Relaxed point defects in Cs2HgSiTe4 (I-42m)

Each is one defect in a periodic cell, named by the atoms that it adds and removes. Nearby atoms may have rearranged, and its site needn't be the most stable one. Unless it was free, the lattice is the bulk crystal's, which may come from another functional.

One Te vacancy (Cs12Hg6Si6Te23, charge +2), relaxed in r2SCAN+rVV10:
47
Lattice="-9.0189 -9.0189 0 -9.0189 9.0189 0 -4.5095 4.5095 -11.0639" pbc="T T T"
Hg -13.604 4.529 -11.03
Cs -9.099 4.615 -11.046
Cs -13.463 8.823 -11.037
Si -8.857 0.104 -10.882
Te -19.427 1.453 -9.59
Te -16.585 -1.365 -9.457
Te -10.372 1.495 -9.421
Te -16.592 7.646 -9.279
Te -12.097 5.877 -8.965
Te -14.941 3.075 -8.932
Te -5.848 3.12 -8.941
Hg -18.089 0.087 -7.457
Cs -13.345 -0.015 -7.418
Cs -18.225 4.532 -7.409
Si -13.518 4.501 -7.389
Cs -9.043 4.509 -7.361
Cs -13.399 9.011 -7.366
Hg -9.033 0.14 -7.259
Si -4.884 4.105 -6.948
Te -15.001 5.944 -5.885
Te -14.959 -3.011 -5.826
Te -12.129 3.147 -5.715
Te -3.167 3.052 -5.59
Te -16.543 1.458 -5.404
Te -10.323 7.64 -5.336
Te -10.374 -1.391 -5.22
Te -7.53 1.41 -5.209
Si -17.924 0.064 -3.795
Hg -13.867 4.382 -3.827
Cs -8.885 -4.475 -3.693
Cs -4.476 -0.15 -3.673
Cs -13.499 0.098 -3.679
Cs -8.994 4.55 -3.664
Hg -13.605 -4.215 -3.591
Si -8.952 0.002 -3.625
Te -10.395 -7.575 -2.235
Te -16.562 -1.349 -2.115
Te -10.405 1.425 -2.108
Te -7.596 -1.405 -1.99
Te -5.825 3.148 -1.661
Te -12.007 -3.039 -1.61
Te -14.734 3.238 -1.474
Te -12.003 5.948 -1.54
Hg -10.062 7.984 -0.843
Si -13.438 -4.478 -0.041
Cs -8.974 -4.476 -0.017
Cs -13.347 0.055 -0.023

One Te vacancy (Cs12Hg6Si6Te23, charge +1, atomic moments summing to 0.5 μB), relaxed in r2SCAN+rVV10:
47
Lattice="-9.0189 -9.0189 0 -9.0189 9.0189 0 -4.5095 4.5095 -11.0639" pbc="T T T"
Hg -13.624 4.49 -11.055
Cs -13.512 8.92 -11.061
Si -17.979 9.046 -11.053
Te -19.427 1.463 -9.553
Te -10.422 1.456 -9.525
Te -16.609 -1.361 -9.429
Te -16.639 7.645 -9.389
Te -6.066 2.938 -9.004
Te -12.138 5.864 -9.014
Te -14.947 3.056 -8.938
Cs -13.37 -0.112 -7.43
Hg -18.084 0.111 -7.402
Hg -8.921 0.281 -7.383
Si -13.525 4.488 -7.381
Cs -18.223 4.563 -7.438
Cs -9.134 4.59 -7.388
Cs -13.371 8.944 -7.39
Si -5.478 3.544 -6.593
Te -14.978 5.921 -5.855
Te -6.02 5.885 -5.804
Te -3.197 3.022 -5.689
Te -12.151 3.107 -5.732
Te -7.315 1.682 -5.4
Te -10.212 -1.254 -5.324
Te -16.551 1.434 -5.335
Te -10.351 7.653 -5.294
Cs -8.943 -4.451 -3.72
Cs -4.464 -0.062 -3.691
Si -17.94 0.035 -3.724
Cs -13.443 0.016 -3.722
Hg -13.571 4.629 -3.704
Cs -9.009 4.58 -3.687
Hg -13.54 -4.334 -3.646
Si -8.858 0.079 -3.638
Te -10.363 -7.591 -2.143
Te -16.544 -1.371 -2.074
Te -10.373 1.447 -2.128
Te -7.562 -1.394 -2.013
Te -12.048 -3.068 -1.61
Te -14.853 3.135 -1.596
Te -5.856 3.139 -1.62
Te -12.061 5.943 -1.592
Hg -9.489 8.505 -0.231
Cs -13.356 0.052 -0.05
Si -13.47 -4.488 -0.021
Cs -9.003 -4.495 -0.042
Cs -4.495 0.066 -0.002

One Cs vacancy (Cs11Hg6Si6Te24, charge -1), relaxed in r2SCAN+rVV10:
47
Lattice="-9.0189 -9.0189 0 -9.0189 9.0189 0 -4.5095 4.5095 -11.0639" pbc="T T T"
Cs -17.983 4.518 -11.055
Hg -4.569 4.569 -11.063
Te -10.443 1.397 -9.591
Te -19.463 1.427 -9.513
Te -7.624 7.621 -9.467
Te -16.631 7.609 -9.392
Te -12.049 -3.246 -8.982
Te -5.909 3.052 -8.967
Te -14.971 3.192 -8.991
Te -12.094 5.919 -8.975
Cs -13.48 -0.001 -7.871
Hg -9.129 0.11 -7.399
Si -4.463 4.424 -7.377
Si -13.539 4.541 -7.389
Cs -9.046 4.466 -7.404
Cs -13.466 9.028 -7.369
Hg -9.04 9.04 -7.401
Cs -18.053 4.464 -7.202
Te -14.901 -3.069 -5.905
Te -12.176 3.069 -5.803
Te -14.93 5.943 -5.779
Te -3.13 3.086 -5.652
Te -10.322 -1.435 -5.264
Te -16.679 1.393 -5.264
Te -7.572 1.415 -5.325
Te -10.411 7.558 -5.318
Cs -13.541 -0.042 -3.845
Hg -13.588 -4.341 -3.674
Cs -4.526 -0.059 -3.72
Si -8.958 0.031 -3.692
Hg -13.592 4.476 -3.685
Cs -8.949 4.522 -3.701
Si -9.031 8.956 -3.689
Cs -8.959 -4.486 -3.215
Te -10.46 1.449 -2.194
Te -16.615 -1.414 -2.061
Te -1.453 1.331 -2.126
Te -7.591 -1.296 -1.996
Te -12.09 -3.131 -1.562
Te -14.899 3.079 -1.56
Te -5.904 3.089 -1.619
Te -12.073 5.883 -1.632
Cs -4.444 0.021 -0.011
Hg -9.127 0.099 -0.01
Si -13.46 4.483 -0.011
Cs -9.035 4.465 -0.019
Si -4.522 4.499 -0.01

One Hg vacancy (Cs12Hg5Si6Te24, charge -2), relaxed in r2SCAN+rVV10:
47
Lattice="-9.0189 -9.0189 0 -9.0189 9.0189 0 -4.5095 4.5095 -11.0639" pbc="T T T"
Cs -13.527 -0.324 -11.052
Cs -18.198 4.549 -11.048
Cs -8.659 4.497 -11.049
Cs -13.578 9.209 -11.039
Si -18.001 -0.033 -10.943
Te -10.449 1.439 -9.673
Te -16.655 7.64 -9.511
Te -19.442 1.41 -9.429
Te -16.639 -1.391 -9.275
Te -14.926 3.075 -9.073
Te -12.102 5.899 -9.083
Te -12.046 -3.098 -8.771
Te -5.948 2.997 -8.728
Hg -9.141 0.111 -7.485
Si -13.51 4.489 -7.492
Cs -13.508 0.001 -7.359
Cs -18.081 4.405 -7.357
Si -4.492 4.483 -7.355
Cs -13.397 9.045 -7.351
Cs -9.037 4.523 -7.348
Hg -9.111 9.107 -7.229
Te -14.963 5.947 -5.97
Te -12.138 3.114 -5.82
Te -14.939 -3.093 -5.748
Te -12.137 -5.896 -5.633
Te -10.414 -1.416 -5.381
Te -7.602 1.386 -5.394
Te -16.593 1.385 -5.2
Te -10.398 7.574 -5.193
Si -9.009 -0.009 -3.776
Hg -13.645 4.59 -3.821
Cs -9.052 -4.491 -3.687
Cs -13.547 -0.172 -3.686
Cs -4.542 0.054 -3.68
Cs -8.829 4.521 -3.689
Hg -4.576 4.565 -3.613
Si -18.015 -0.016 -3.534
Te -10.482 -7.527 -2.246
Te -10.464 1.448 -2.236
Te -7.635 -1.38 -2.083
Te -16.602 -1.425 -2.045
Te -12.113 5.88 -1.751
Te -14.914 3.084 -1.732
Te -12.09 -3.141 -1.473
Te -5.877 3.067 -1.464
Hg -9.144 0.101 -0.09
Si -13.509 4.489 -0.132

One Hg vacancy (Cs12Hg5Si6Te24, charge -1, atomic moments summing to 0.5 μB), loosely relaxed in r2SCAN+rVV10:
47
Lattice="-9.0189 -9.0189 0 -9.0189 9.0189 0 -4.5095 4.5095 -11.0639" pbc="T T T"
Si -8.99 8.992 -10.984
Te -10.446 1.433 -9.604
Te -19.452 1.42 -9.478
Te -16.643 7.631 -9.453
Te -16.639 -1.39 -9.324
Te -12.327 -3.364 -9.035
Te -14.923 3.067 -9.019
Te -5.713 3.25 -8.978
Te -12.103 5.901 -9.027
Cs -13.5 -0.046 -7.404
Hg -9.113 0.109 -7.43
Cs -18.114 4.413 -7.385
Si -13.506 4.482 -7.432
Cs -8.996 4.517 -7.385
Cs -13.403 9.068 -7.373
Hg -9.115 9.111 -7.298
Si -4.479 4.466 -7.146
Te -14.946 5.934 -5.904
Te -12.125 3.102 -5.773
Te -5.941 5.941 -5.696
Te -12.099 -5.933 -5.53
Te -10.412 -1.415 -5.332
Te -16.61 1.391 -5.28
Te -7.596 1.402 -5.331
Te -10.404 7.587 -5.267
Cs -8.952 -4.507 -3.713
Cs -13.587 -0.087 -3.694
Cs -4.52 -0.053 -3.704
Si -8.999 -0.014 -3.727
Hg -13.613 4.581 -3.749
Cs -8.917 4.57 -3.696
Si -18.028 -0.002 -3.597
Hg -4.587 4.583 -3.57
Te -10.511 -7.516 -2.303
Te -10.453 1.439 -2.212
Te -16.63 -1.395 -2.075
Te -7.631 -1.385 -2.056
Te -14.909 3.08 -1.655
Te -12.103 5.887 -1.666
Te -12.091 -3.122 -1.506
Te -5.897 3.073 -1.502
Si -13.506 4.49 -0.067
Cs -9.065 -4.772 -0.024
Cs -13.614 -0.003 -0.02
Cs -4.229 0.041 -0.025
Hg -9.142 0.1 -0.036
Cs -9.026 4.615 -0.009

One interstitial Te atom (Cs12Hg6Si6Te25, charge -2), relaxed in r2SCAN+rVV10:
49
Lattice="-9.0189 -9.0189 0 -9.0189 9.0189 0 -4.5095 4.5095 -11.0639" pbc="T T T"
Hg -13.61 4.492 -11.032
Cs -17.979 4.569 -11.04
Te -10.462 1.661 -9.772
Te -16.483 7.723 -9.73
Te -19.381 1.468 -9.508
Te -16.578 -1.399 -9.431
Te -12.119 -3.095 -9.095
Te -5.852 3.064 -9.036
Te -14.912 3.005 -8.91
Te -12.056 5.807 -8.924
Hg -9.859 -0.632 -7.574
Si -13.49 -4.502 -7.459
Cs -8.934 4.443 -7.477
Cs -13.274 9.039 -7.498
Cs -13.378 -0.066 -7.372
Si -13.311 4.246 -7.386
Hg -9.073 8.998 -7.434
Cs -17.961 4.843 -7.348
Te -14.942 -3.083 -5.9
Te -12.045 -5.82 -5.822
Te -7.079 -1.332 -5.817
Te -11.784 2.87 -5.807
Te -14.579 5.319 -5.512
Te -16.686 1.435 -5.397
Te -8.167 1.404 -5.293
Te -10.442 7.6 -5.304
Te -10.904 -1.629 -4.626
Si -18.045 0.036 -3.763
Cs -4.622 0.282 -3.79
Hg -13.559 -4.393 -3.717
Cs -8.791 -4.409 -3.709
Cs -8.896 4.561 -3.706
Cs -13.747 0.219 -3.613
Si -9.338 0.015 -3.54
Hg -12.859 4.037 -3.471
Te -10.442 -7.511 -2.234
Te -16.671 -1.334 -2.1
Te -7.659 -1.241 -2.035
Te -10.571 1.554 -1.912
Te -12.038 -2.984 -1.755
Te -12.036 6.06 -1.684
Te -14.884 3.178 -1.58
Te -5.89 3.16 -1.603
Hg -9.136 -8.863 -0.069
Si -13.426 -4.446 -0.053
Cs -4.429 0.134 -0.121
Cs -8.943 4.593 -0.058
Cs -9.018 -4.437 -0.028
Si -4.44 -4.355 -0.035

One interstitial Cs atom (Cs13Hg6Si6Te24, charge +1), loosely relaxed in r2SCAN+rVV10:
49
Lattice="-9.0189 -9.0189 0 -9.0189 9.0189 0 -4.5095 4.5095 -11.0639" pbc="T T T"
Cs -17.731 4.461 -11.06
Cs -13.499 0.142 -11.012
Cs -9.15 4.459 -10.998
Cs -13.496 8.659 -11.048
Si -8.981 -0.051 -10.944
Hg -13.45 4.404 -10.95
Hg -14.743 -3.292 -10.257
Te -10.232 10.222 -9.603
Te -16.623 -1.412 -9.383
Te -10.39 1.383 -9.381
Te -16.631 7.591 -9.296
Te -12.14 -2.974 -8.875
Te -14.952 3.104 -8.862
Te -12.132 5.901 -8.863
Te -6.097 3.123 -8.822
Cs -18.087 4.589 -7.359
Cs -13.493 0.049 -7.3
Si -13.565 4.529 -7.274
Cs -9.095 4.531 -7.28
Si -4.497 4.493 -7.347
Cs -13.617 9.055 -7.348
Hg -9.071 0.042 -7.237
Hg -9.283 9.27 -7.224
Te -14.942 -3.066 -5.813
Te -3.059 3.049 -5.819
Te -12.168 3.155 -5.678
Te -14.971 5.942 -5.703
Te -16.629 1.477 -5.351
Te -10.504 7.612 -5.338
Te -10.389 -1.462 -5.176
Te -7.573 1.371 -5.183
Si -17.894 -0.14 -3.807
Hg -4.537 4.525 -3.815
Cs -13.411 0.24 -3.693
Cs -9.247 4.383 -3.674
Cs -8.979 -4.59 -3.629
Si -8.934 -0.09 -3.613
Cs -4.453 -0.038 -3.64
Hg -13.612 4.582 -3.556
Te -16.218 -1.809 -3.082
Te -1.246 1.238 -2.102
Te -7.534 -1.484 -1.99
Te -10.328 1.286 -2.001
Te -12.035 -3.188 -1.725
Te -5.835 3.013 -1.716
Te -14.902 3.046 -1.466
Te -12.064 5.863 -1.459
Si -4.347 4.347 -0.187
Cs -7.988 7.874 -0.003

One interstitial Cs atom (Cs13Hg6Si6Te24, charge +2, atomic moments summing to 0.6 μB), relaxed in r2SCAN+rVV10:
49
Lattice="-9.0189 -9.0189 0 -9.0189 9.0189 0 -4.5095 4.5095 -11.0639" pbc="T T T"
Cs -13.549 0.248 -10.987
Cs -17.726 4.445 -11.033
Cs -9.183 4.477 -10.98
Cs -13.524 8.522 -10.975
Hg -13.422 4.356 -10.88
Si -8.977 -0.027 -10.848
Hg -14.719 -3.186 -10.367
Te -10.28 10.26 -9.702
Te -7.636 7.623 -9.444
Te -10.425 1.395 -9.319
Te -16.629 7.605 -9.229
Te -12.096 -3.067 -9.044
Te -14.926 3.081 -8.778
Te -12.152 5.913 -8.799
Te -6.101 3.241 -8.744
Si -13.392 -4.499 -7.403
Cs -13.42 -0.048 -7.264
Hg -18.349 0.336 -7.319
Cs -18.043 4.66 -7.328
Cs -13.641 9.088 -7.323
Hg -9.101 0.054 -7.173
Cs -9.198 4.415 -7.248
Si -13.577 4.55 -7.202
Te -12.005 -5.932 -5.855
Te -6.033 5.856 -5.843
Te -12.197 3.177 -5.604
Te -14.971 5.992 -5.648
Te -16.569 1.491 -5.49
Te -10.439 7.605 -5.432
Te -10.394 -1.462 -5.102
Te -7.579 1.36 -5.116
Si -17.828 -0.118 -3.968
Hg -4.559 4.377 -3.852
Cs -8.892 -4.598 -3.622
Cs -4.414 -0.104 -3.611
Cs -13.336 0.406 -3.627
Cs -9.27 4.376 -3.631
Si -8.93 -0.096 -3.536
Hg -13.648 4.623 -3.49
Te -16.061 -1.777 -3.235
Te -10.198 -7.829 -2.214
Te -7.511 -1.495 -1.941
Te -10.299 1.282 -1.917
Te -12.089 -3.192 -1.83
Te -5.878 2.979 -1.754
Te -14.91 3.102 -1.381
Te -12.057 5.88 -1.368
Si -4.378 4.355 -0.26
Cs -8.281 7.674 -0.221

One interstitial Hg atom (Cs12Hg7Si6Te24, charge +2), relaxed in r2SCAN+rVV10:
49
Lattice="-9.0189 -9.0189 0 -9.0189 9.0189 0 -4.5095 4.5095 -11.0639" pbc="T T T"
Cs -13.512 8.986 -11.059
Hg -13.373 4.322 -10.993
Hg -4.672 4.652 -11.005
Te -10.543 1.522 -9.688
Te -19.496 1.539 -9.551
Te -16.693 7.745 -9.524
Te -16.696 -1.308 -9.409
Te -12.144 -3.061 -8.979
Te -5.917 3.104 -8.961
Te -15.011 3.159 -8.983
Te -12.143 5.933 -8.999
Hg -9.218 0.144 -7.546
Hg -17.889 0.469 -7.507
Cs -8.981 4.652 -7.456
Si -13.522 -4.493 -7.396
Cs -13.564 0.074 -7.39
Cs -18.064 4.644 -7.406
Si -13.599 4.577 -7.421
Cs -13.532 9.065 -7.397
Te -12.022 3.177 -5.949
Te -12.089 -5.851 -5.774
Te -14.925 -3.074 -5.833
Te -14.954 5.939 -5.777
Te -7.729 1.503 -5.489
Te -10.496 -1.326 -5.428
Te -10.439 7.662 -5.339
Te -16.701 1.347 -5.178
Hg -12.565 6.059 -4.314
Si -9.132 0.14 -3.89
Hg -13.501 -4.422 -3.7
Cs -9.087 -4.422 -3.724
Cs -13.647 -0.321 -3.704
Cs -4.674 0.384 -3.742
Cs -8.806 4.584 -3.714
Si -9.111 8.98 -3.573
Hg -12.587 3.073 -3.213
Te -7.736 -1.228 -2.218
Te -10.478 1.473 -2.146
Te -1.496 1.462 -2.112
Te -7.725 7.636 -1.937
Te -14.955 3.211 -1.76
Te -12.089 -3.054 -1.577
Te -5.905 3.192 -1.588
Te -12.024 5.978 -1.553
Si -4.582 -4.45 -0.091
Cs -9.07 -4.599 -0.045
Si -13.536 -4.425 -0.006
Cs -13.558 0.121 -0.032
Cs -4.464 0.074 -0.05

One interstitial Hg atom (Cs12Hg7Si6Te24, charge +1, atomic moments summing to 0.6 μB), relaxed in r2SCAN+rVV10:
49
Lattice="-9.0189 -9.0189 0 -9.0189 9.0189 0 -4.5095 4.5095 -11.0639" pbc="T T T"
Cs -13.527 8.964 -11.059
Hg -13.432 4.374 -11.023
Hg -4.678 4.675 -11.033
Te -19.495 1.538 -9.569
Te -10.543 1.515 -9.573
Te -16.675 7.724 -9.47
Te -16.699 -1.307 -9.443
Te -12.129 -3.071 -8.99
Te -15.025 3.136 -9.027
Te -5.936 3.124 -9
Te -12.165 5.93 -9.007
Cs -13.655 -0.031 -7.456
Hg -9.185 0.121 -7.488
Hg -17.972 0.384 -7.481
Si -13.523 -4.502 -7.411
Si -13.568 4.498 -7.438
Cs -18.058 4.616 -7.419
Cs -8.998 4.619 -7.434
Cs -13.56 9.075 -7.396
Te -12.002 2.937 -6.167
Te -12.09 -5.851 -5.767
Te -14.897 5.94 -5.84
Te -5.932 5.915 -5.835
Te -10.476 -1.364 -5.388
Te -7.712 1.497 -5.416
Te -10.467 7.687 -5.336
Te -16.681 1.378 -5.225
Hg -12.571 5.916 -4.132
Si -9.126 0.115 -3.842
Hg -13.489 -4.396 -3.715
Cs -9.002 -4.426 -3.733
Cs -13.635 -0.295 -3.735
Cs -4.623 0.357 -3.71
Cs -8.912 4.6 -3.713
Si -9.097 9.01 -3.622
Hg -12.594 3.179 -3.378
Te -7.708 -1.249 -2.184
Te -10.511 1.469 -2.164
Te -10.486 -7.515 -2.138
Te -7.711 7.663 -1.981
Te -14.861 3.24 -1.682
Te -12.084 -3.041 -1.597
Te -5.926 3.229 -1.641
Te -11.965 6.208 -1.294
Cs -9.041 -4.547 -0.059
Cs -13.57 0.139 -0.061
Si -13.541 -4.419 -0.033
Si -4.506 -4.369 -0.021
Cs -4.607 0.161 -0.001

Te in place of one Cs atom (Cs11Hg6Si6Te25, charge +3), relaxed in r2SCAN+rVV10:
48
Lattice="-9.0189 -9.0189 0 -9.0189 9.0189 0 -4.5095 4.5095 -11.0639" pbc="T T T"
Cs -8.756 4.516 -11.019
Cs -18.165 4.637 -11.039
Te -14.005 1.308 -10.923
Te -15.862 -1.068 -9.935
Te -19.311 1.355 -9.588
Te -10.79 1.428 -9.575
Te -16.814 7.792 -9.439
Te -12.187 -3.087 -9.039
Te -5.842 3.023 -9.044
Te -14.915 3.156 -8.887
Te -11.898 5.858 -8.87
Si -4.455 4.423 -7.461
Cs -18.217 4.497 -7.355
Cs -13.622 8.945 -7.383
Hg -9.212 -0.216 -7.283
Cs -13.494 -0.062 -7.323
Cs -8.895 4.2 -7.326
Si -13.255 4.377 -7.288
Hg -9.397 9.344 -7.219
Te -14.972 5.657 -6.002
Te -3.074 2.933 -5.842
Te -5.853 5.81 -5.824
Te -11.992 3.024 -5.6
Te -10.343 7.438 -5.4
Te -16.639 1.328 -5.302
Te -10.56 -1.476 -5.163
Te -7.619 1.203 -5.137
Hg -4.836 3.99 -3.955
Cs -4.499 -0.321 -3.685
Cs -13.689 0.027 -3.668
Cs -8.922 4.49 -3.677
Si -9.002 8.869 -3.726
Cs -9.024 -4.639 -3.598
Si -9.14 -0.082 -3.597
Hg -13.756 4.302 -3.648
Te -1.446 1.287 -2.238
Te -10.531 1.476 -2.102
Te -7.597 7.554 -2.046
Te -7.821 -1.46 -1.829
Te -11.842 -2.865 -1.573
Te -12.294 5.787 -1.628
Te -15.252 3.102 -1.544
Te -5.7 3.175 -1.498
Hg -9.082 -8.894 -0.078
Si -13.21 -4.399 -0.056
Si -4.791 -4.487 -0.039
Hg -8.912 0.822 -0.001
Cs -9.072 4.684 -0.008

Te in place of one Cs atom (Cs11Hg6Si6Te25, charge -1), loosely relaxed in r2SCAN+rVV10:
48
Lattice="-9.0189 -9.0189 0 -9.0189 9.0189 0 -4.5095 4.5095 -11.0639" pbc="T T T"
Cs -17.842 4.582 -11.059
Hg -13.581 4.563 -11.018
Si -17.971 9.021 -11.023
Te -15.005 -1.717 -10.499
Te -10.77 10.747 -9.656
Te -10.407 1.484 -9.567
Te -16.638 7.656 -9.327
Te -8.266 7.959 -9.24
Te -11.88 -3.347 -9.072
Te -5.829 3.031 -9.052
Te -14.932 3.167 -8.925
Te -12.085 5.932 -8.934
Cs -13.325 -0.02 -7.742
Si -13.397 -4.597 -7.477
Cs -8.966 4.408 -7.43
Cs -13.531 9.037 -7.381
Hg -9.116 0.218 -7.338
Hg -18.53 0.868 -7.269
Si -13.515 4.557 -7.338
Cs -17.968 4.622 -7.117
Te -14.852 -3.053 -6.033
Te -12.122 3.107 -5.764
Te -12.111 -5.92 -5.693
Te -14.874 5.959 -5.704
Te -10.297 7.602 -5.567
Te -16.579 1.472 -5.325
Te -7.519 1.458 -5.252
Te -10.261 -1.407 -5.201
Cs -13.472 0.008 -3.865
Si -8.88 8.852 -3.865
Hg -13.67 -4.322 -3.771
Cs -9.097 4.554 -3.772
Cs -4.399 -0.071 -3.719
Si -8.888 0.043 -3.633
Hg -13.571 4.442 -3.625
Cs -9.054 -4.493 -3.005
Te -16.428 -1.547 -2.26
Te -1.274 1.153 -2.23
Te -10.414 1.434 -2.149
Te -7.489 -1.263 -1.955
Te -6.02 3.136 -1.713
Te -12.24 -3.096 -1.584
Te -12.078 5.907 -1.582
Te -14.894 3.09 -1.502
Si -4.847 4.708 -0.103
Hg -8.837 8.795 -0.138
Cs -4.318 0.173 -0.022
Cs -9.107 4.38 -0.026

Te in place of one Cs atom (Cs11Hg6Si6Te25, charge -3), relaxed in r2SCAN+rVV10:
48
Lattice="-9.0189 -9.0189 0 -9.0189 9.0189 0 -4.5095 4.5095 -11.0639" pbc="T T T"
Hg -13.551 -4.29 -11.009
Cs -13.524 9.05 -11.047
Si -8.946 8.778 -10.938
Te -10.467 1.322 -9.697
Te -19.382 1.369 -9.501
Te -16.615 7.546 -9.472
Te -7.583 7.427 -9.222
Te -12.097 5.947 -9.056
Te -5.844 3.058 -8.965
Te -14.9 3.181 -8.969
Te -12.022 -3.16 -8.934
Cs -13.505 0.031 -7.676
Hg -9.172 0.077 -7.514
Cs -9.136 4.362 -7.427
Si -13.545 4.629 -7.414
Cs -13.316 9.118 -7.353
Si -13.513 -4.503 -7.329
Cs -18.065 4.36 -7.305
Hg -9.167 8.785 -7.344
Te -6.104 6.084 -6.191
Te -12.215 3.146 -5.781
Te -14.95 6.054 -5.805
Te -12.188 -5.752 -5.618
Te -7.576 1.409 -5.48
Te -10.339 -1.419 -5.358
Te -16.712 1.268 -5.27
Te -10.5 7.467 -5.151
Cs -13.572 -0.124 -3.85
Si -8.945 0.054 -3.801
Cs -4.522 0.246 -3.682
Hg -13.712 4.511 -3.726
Cs -8.681 4.489 -3.69
Cs -8.891 -4.512 -3.553
Si -9.072 8.941 -3.611
Hg -13.99 -3.674 -3.287
Te -10.43 1.459 -2.273
Te -7.562 -1.285 -2.151
Te -10.368 -7.535 -2.096
Te -7.627 7.611 -1.983
Te -12.073 5.823 -1.715
Te -14.883 2.98 -1.638
Te -11.704 -3.408 -1.271
Te -5.981 2.865 -1.291
Te -9.354 -4.34 -0.082
Cs -13.388 -0.145 -0.075
Hg -9.074 -0.011 -0.075
Si -13.459 4.405 -0.098
Cs -4.291 -0.101 -0.001

Te in place of one Cs atom (Cs11Hg6Si6Te25, charge +2, atomic moments summing to 0.6 μB), loosely relaxed in r2SCAN+rVV10:
48
Lattice="-9.0189 -9.0189 0 -9.0189 9.0189 0 -4.5095 4.5095 -11.0639" pbc="T T T"
Cs -13.533 9.026 -11.055
Cs -18.053 4.595 -11.039
Cs -8.852 4.563 -10.972
Hg -13.678 5.026 -10.88
Te -15.909 -1.123 -9.927
Te -19.313 1.344 -9.635
Te -10.764 1.376 -9.597
Te -16.758 7.743 -9.396
Te -12.143 -3.074 -9.06
Te -5.841 3.049 -9.094
Te -14.902 3.215 -8.856
Te -11.995 5.923 -8.834
Si -4.453 4.449 -7.507
Cs -13.472 0.008 -7.411
Cs -18.117 4.562 -7.365
Hg -9.205 -0.186 -7.291
Cs -8.976 4.158 -7.328
Cs -13.642 9.005 -7.35
Hg -9.398 9.334 -7.264
Si -13.428 4.52 -7.229
Te -3.057 3.009 -5.865
Te -5.89 5.831 -5.895
Te -14.963 5.888 -5.769
Te -12.124 3.079 -5.605
Te -16.61 1.295 -5.356
Te -10.37 7.468 -5.405
Te -10.536 -1.461 -5.162
Te -7.655 1.238 -5.113
Hg -4.889 4.021 -4.005
Cs -13.638 0.03 -3.698
Si -8.982 8.874 -3.75
Cs -8.93 -4.649 -3.649
Cs -4.511 -0.241 -3.634
Si -9.14 -0.079 -3.552
Hg -13.703 4.417 -3.585
Cs -8.999 4.503 -3.647
Te -1.395 1.313 -2.251
Te -10.526 1.467 -2.065
Te -7.591 7.519 -2.079
Te -7.836 -1.491 -1.796
Te -11.81 -2.987 -1.643
Te -15.148 3.079 -1.522
Te -5.729 3.181 -1.549
Te -12.214 5.841 -1.538
Hg -9.025 -8.893 -0.105
Si -13.211 -4.439 -0.084
Te -9.448 -3.549 -0.11
Si -4.706 -4.507 0

Te in place of one Cs atom (Cs11Hg6Si6Te25, charge -2, atomic moments summing to 0.6 μB), loosely relaxed in r2SCAN+rVV10:
48
Lattice="-9.0189 -9.0189 0 -9.0189 9.0189 0 -4.5095 4.5095 -11.0639" pbc="T T T"
Cs -13.554 9.018 -11.055
Hg -13.549 -4.289 -11.037
Si -9 8.826 -10.884
Te -10.526 1.357 -9.673
Te -19.441 1.409 -9.48
Te -16.653 7.605 -9.439
Te -7.654 7.448 -9.226
Te -5.85 3.085 -8.977
Te -14.893 3.184 -8.952
Te -12.081 5.947 -9.016
Te -12.028 -3.147 -8.945
Cs -13.556 0.037 -7.689
Hg -9.202 0.146 -7.485
Si -13.474 -4.53 -7.353
Cs -9.099 4.373 -7.406
Si -13.532 4.618 -7.394
Cs -13.399 9.081 -7.372
Cs -18.03 4.438 -7.328
Hg -9.174 8.89 -7.325
Te -6.001 6 -6.024
Te -12.206 3.123 -5.772
Te -14.928 6.038 -5.788
Te -12.122 -5.849 -5.679
Te -7.583 1.419 -5.431
Te -10.342 -1.408 -5.343
Te -16.653 1.271 -5.282
Te -10.462 7.475 -5.194
Cs -13.53 -0.151 -3.798
Si -8.949 0.047 -3.772
Cs -4.514 0.137 -3.704
Hg -13.67 4.492 -3.709
Cs -8.787 4.486 -3.678
Cs -8.882 -4.513 -3.586
Hg -13.669 -4.14 -3.552
Si -9.015 8.913 -3.643
Te -10.348 -7.58 -2.151
Te -10.431 1.438 -2.229
Te -7.569 -1.292 -2.123
Te -7.583 7.584 -1.995
Te -12.097 5.841 -1.676
Te -14.912 3.01 -1.626
Te -5.925 3.006 -1.43
Te -11.815 -3.304 -1.257
Te -9.481 -4.273 -0.154
Si -13.507 4.441 -0.071
Cs -4.366 -0.073 0.001
Cs -13.412 -0.033 -0.03
Hg -9.059 -0.012 -0.045

Te in place of one Hg atom (Cs12Hg5Si6Te25, charge +2), loosely relaxed in r2SCAN+rVV10:
48
Lattice="-9.0189 -9.0189 0 -9.0189 9.0189 0 -4.5095 4.5095 -11.0639" pbc="T T T"
Cs -13.661 0.129 -11.026
Hg -13.456 4.451 -10.962
Cs -17.71 4.602 -11.046
Cs -9.153 4.615 -11.043
Cs -13.633 8.735 -11.04
Si -9.039 0.005 -10.935
Te -19.719 1.69 -9.775
Te -7.899 7.887 -9.629
Te -10.49 1.457 -9.432
Te -16.688 7.682 -9.264
Te -12.141 -3.083 -9.063
Te -5.874 3.191 -9.094
Te -14.926 3.117 -8.856
Te -12.121 5.927 -8.857
Si -13.518 -4.468 -7.415
Cs -13.441 0.048 -7.358
Hg -8.93 8.919 -7.35
Cs -13.609 9.054 -7.36
Hg -9.176 0.128 -7.252
Cs -9.058 4.396 -7.35
Cs -18.062 4.592 -7.341
Si -13.56 4.555 -7.264
Te -5.976 5.97 -5.945
Te -12.138 -5.887 -5.848
Te -12.178 3.167 -5.659
Te -14.977 5.977 -5.697
Te -16.635 1.416 -5.352
Te -10.448 7.597 -5.353
Te -10.426 -1.433 -5.186
Te -7.592 1.381 -5.191
Hg -4.59 4.562 -3.849
Si -8.891 8.875 -3.821
Cs -13.451 0.251 -3.68
Cs -9.268 4.398 -3.703
Cs -9.022 -4.602 -3.625
Si -8.963 -0.068 -3.61
Cs -4.425 0.015 -3.612
Hg -13.641 4.611 -3.561
Te -7.307 7.293 -2.568
Te -7.559 -1.47 -2.001
Te -10.345 1.332 -2.023
Te -1.014 1.005 -1.855
Te -12.199 -3.016 -1.801
Te -6.01 3.173 -1.79
Te -14.963 3.106 -1.453
Te -12.144 5.926 -1.461
Si -4.737 4.737 -0.264
Te -17.313 -0.667 -0.068
